Relaxed surfaces of AlSiO3 (P-31m)

Miller indices refer to the conventional cell with roughly a = 4.7 Å, c = 5.6 Å. A slab's termination, or an adsorbate's site, needn't be the most stable one. Unless it was free, the lattice is the bulk crystal's, which may come from another functional.

A (0001) slab (6 Al, 18 O and 6 Si atoms), relaxed in r2SCAN:
30
Lattice="4.7118 0 0 -2.3559 4.0805 0 0 0 28.3573" pbc="T T F"
Si 0 0 6.946
O 3.159 0 7.553
O 0.776 1.344 7.553
O -1.58 2.736 7.553
Al 2.356 1.36 8.594
Al 0 2.72 8.594
O 1.556 0 9.641
O -0.778 1.348 9.641
O 1.578 2.733 9.641
Si 0 0 10.224
Si 0 0 12.548
O 3.157 0 13.133
O 0.777 1.346 13.133
O -1.579 2.734 13.133
Al 2.356 1.36 14.179
Al 0 2.72 14.179
O 1.555 0 15.224
O -0.777 1.346 15.224
O 1.579 2.734 15.224
Si 0 0 15.81
Si 0 0 18.133
O 3.156 0 18.717
O 0.778 1.348 18.717
O -1.578 2.733 18.717
Al 2.356 1.36 19.763
Al 0 2.72 19.763
O 1.552 0 20.804
O -0.776 1.344 20.804
O 1.58 2.736 20.804
Si 0 0 21.411

A (10-10) slab (6 Al, 18 O and 6 Si atoms), relaxed in r2SCAN:
30
Lattice="4.7118 0 0 0 5.587 0 0 0 24.8015" pbc="T T F"
O 1.374 1.117 6.945
O 3.338 4.47 6.945
Al 0 0 7.162
Si 2.238 1.632 8.246
Si 2.474 3.955 8.246
O 3.811 1.045 8.31
O 0.901 4.542 8.31
Al 0 0 9.728
O 1.541 1.05 9.661
O 3.171 4.537 9.661
Al 2.356 0 11.028
O 3.924 1.05 11.059
O 0.788 4.537 11.059
O 1.549 1.041 12.401
Si 4.711 1.634 12.401
Si 0.001 3.953 12.401
O 3.163 4.546 12.401
O 3.924 1.05 13.742
O 0.788 4.537 13.742
Al 2.356 0 13.773
Al 0 0 15.073
O 1.541 1.05 15.14
O 3.171 4.537 15.14
O 3.811 1.045 16.492
O 0.901 4.542 16.492
Si 2.238 1.632 16.555
Si 2.474 3.955 16.555
Al 0 0 17.64
O 1.374 1.117 17.857
O 3.338 4.47 17.857

A (11-24) slab (18 Al, 54 O and 18 Si atoms), relaxed in r2SCAN:
90
Lattice="8.1611 0 0 0 10.9553 0 0 0 24.7332" pbc="T T F"
O 0.647 0.4 6.653
Al 2.118 1.255 6.811
O 2.298 2.913 7.021
O 3.552 0.37 7.052
O 6.181 0.116 7.567
O 5.063 2.435 7.76
Si 4.07 6.79 7.846
Si 7.776 0.207 7.89
O 2.695 5.828 7.95
Si 4.775 0.853 7.998
O 5.345 5.685 7.976
O 8.132 5.951 8.086
Al 2.507 4.045 8.25
Al 5.354 3.924 8.488
O 8.027 1.641 8.737
O 4.081 7.884 9.109
Al 6.852 6.084 9.214
Al 1.236 6.231 9.198
O 6.809 8.043 9.219
O 1.307 8.13 9.171
Si 8.104 9.109 9.153
O 1.236 3.97 9.409
O 6.798 4.012 9.42
O 3.904 4.115 9.518
Si 8.098 3.021 9.641
Si 4.172 0.046 10.244
Al 2.703 8.18 10.424
O 2.773 10.073 10.373
O 5.386 6.165 10.52
O 2.661 6.252 10.506
Al 5.462 8.091 10.488
O 5.468 9.974 10.475
O 8.155 9.973 10.583
O 8.145 6.239 10.654
Si 3.982 5.289 10.76
O 4.095 1.089 11.551
O 1.327 1.066 11.741
O 6.832 1.057 11.715
Si 8.155 2.055 11.691
O 4.066 8.25 11.735
O 1.369 8.238 11.816
Al 1.358 10.129 11.804
Al 6.805 10.092 11.837
Si 0.026 7.253 11.94
O 6.804 8.183 11.876
Si 4.055 4.084 12.794
Al 2.723 1.208 12.929
Al 5.436 1.244 12.896
O 2.711 3.099 12.917
O 5.437 3.154 12.857
O 0.015 3.087 12.998
Si 4.086 9.281 13.042
O 2.754 10.27 12.992
O 5.41 10.279 13.018
O 8.146 10.247 13.183
Si 0.098 6.048 13.973
O 4.096 5.098 14.079
O 4.086 1.363 14.15
Al 6.78 3.246 14.245
O 1.42 5.085 14.227
O 6.855 5.172 14.213
O 6.774 1.362 14.259
Al 1.377 3.156 14.309
O 1.307 1.264 14.36
Si 8.07 0.335 14.489
Si 4.143 8.315 15.092
O 0.177 7.222 15.215
O 5.444 7.324 15.313
O 2.844 7.367 15.324
O 5.433 3.293 15.514
Al 2.844 5.105 15.536
Al 5.39 5.253 15.519
Si 4.138 2.227 15.58
O 2.773 3.206 15.562
O -0.001 3.453 15.624
O 4.214 9.696 15.996
Al 6.887 7.412 16.246
Al 1.573 7.292 16.483
O 4.11 5.386 16.648
Si 7.466 10.483 16.735
Si 4.465 0.174 16.843
O 1.386 5.508 16.783
O 6.897 5.651 16.757
Si 0.011 4.546 16.888
O 7.179 8.902 16.974
O 6.061 0.265 17.167
O 0.529 0.011 17.681
O 1.783 8.423 17.712
Al 1.963 10.081 17.922
O 3.434 10.937 18.081

A (10-12) slab (10 Al, 30 O and 10 Si atoms), relaxed in r2SCAN:
50
Lattice="4.7118 0 0 0 9.8903 0 0 0 25.2416" pbc="T T F"
O 0.675 7.243 7.373
O 3.009 5.979 7.611
O 0.707 4.116 7.72
Si 4.682 2.595 7.794
Al 4.664 5.785 8.185
O 3.111 2.871 8.319
Si 1.998 7.15 8.277
Al 2.278 4.547 8.807
O 0.724 1.599 8.923
O 1.359 6.047 9.363
O 3.118 0.29 9.689
O 3.849 4.929 9.673
Al 2.328 2.036 9.85
Si 2.382 8.716 10.018
O 1.495 3.669 10.22
O 0.807 9.03 10.478
Al 4.692 0.853 10.557
O 3.887 2.548 10.808
Si 4.677 4 10.752
O 3.134 7.953 11.304
O 1.545 1.393 11.416
O 3.907 0.323 12.21
O 0.773 6.832 12.232
Al 0.004 8.532 12.186
Si 0 5.404 12.573
Si 2.356 0.697 12.669
O 3.161 5.778 13.031
O 1.583 9.159 13.01
Al 2.352 7.46 13.056
O 0.811 4.708 13.825
O 3.934 8.038 13.938
O 3.181 3.553 14.433
Si 2.391 2.101 14.489
Al 2.376 5.248 14.685
O 1.549 6.962 14.763
O 0.861 2.432 15.022
Si 4.686 7.276 15.224
Al 0.028 4.065 15.392
O 3.219 1.173 15.569
O 3.95 5.812 15.553
O 0.997 0.054 15.879
O 1.632 4.502 16.318
Al 0.078 1.554 16.434
O 3.957 3.23 16.923
Si 0.358 8.842 16.965
Al 2.404 0.316 17.057
Si 2.385 3.506 17.447
O 1.649 1.985 17.521
O 4.058 0.122 17.631
O 1.681 8.748 17.869
